Relaxed structures from a DFT study of the gas-phase addition MoO2(acac)2 + HCl → MoO(acac)2(OH)Cl; acac: acetylacetonate

They can include metastable forms and fragments. Learned potentials proposed many of the starting structures.

A free molecule (10 C, 1 Cl, 15 H, 1 Mo and 6 O atoms, singlet), relaxed in ωB97X-D3(BJ):
33
pbc="F F F"
Mo -1.563 1.845 0.163
C -0.716 -2.212 -1.71
H 0.288 -1.977 -2.096
H -1.425 -2.083 -2.543
H -0.751 -3.251 -1.359
C -1.068 -1.219 -0.633
O -0.917 -0.006 -0.918
C -1.539 -1.679 0.628
H -1.663 -2.751 0.778
C -1.803 -0.83 1.689
C -2.252 -1.361 3.023
H -3.253 -0.955 3.241
H -1.574 -0.996 3.809
H -2.289 -2.458 3.043
O -1.683 0.455 1.648
C 1.675 0.529 2.026
H 0.799 0.008 2.44
H 1.878 1.391 2.68
H 2.541 -0.146 2.027
C 1.347 1.027 0.645
O 0.326 1.863 0.614
C 2.089 0.67 -0.442
H 2.936 0.008 -0.248
C 1.942 1.108 -1.827
C 3.016 0.613 -2.775
H 2.813 0.972 -3.792
H 4.003 0.972 -2.443
H 3.049 -0.488 -2.766
O 1.054 1.835 -2.279
Cl -3.651 1.067 -0.447
O -1.188 2.644 -1.406
H -0.341 2.3 -1.86
O -2.078 3.108 1.09

The reactants' complex (10 C, 1 Cl, 15 H, 1 Mo and 6 O atoms, singlet), relaxed in ωB97X-D3(BJ):
33
pbc="F F F"
Mo -1.374 0.425 1.022
C 0.403 -0.884 -2.907
H -0.088 -0.078 -3.477
H 0.362 -1.817 -3.486
H 1.446 -0.58 -2.742
C -0.301 -0.99 -1.581
O -0.103 -0.065 -0.758
C -1.145 -2.11 -1.312
H -1.261 -2.867 -2.087
C -1.726 -2.344 -0.083
C -2.481 -3.61 0.204
H -2.017 -4.118 1.063
H -3.512 -3.353 0.494
H -2.499 -4.286 -0.66
O -1.664 -1.535 0.937
C 1.124 3.832 0.172
H 0.722 3.86 -0.853
H 0.566 4.575 0.763
H 2.191 4.087 0.164
C 0.871 2.465 0.736
O -0.38 2.149 0.8
C 1.907 1.643 1.155
H 2.928 2.012 1.079
C 1.68 0.375 1.744
C 2.834 -0.421 2.295
H 3.794 0.101 2.191
H 2.879 -1.387 1.768
H 2.641 -0.636 3.356
O 0.538 -0.151 1.854
O -2.571 0.872 -0.084
O -2.047 0.667 2.526
Cl -1.629 2.397 -2.668
H -2.089 1.77 -1.624
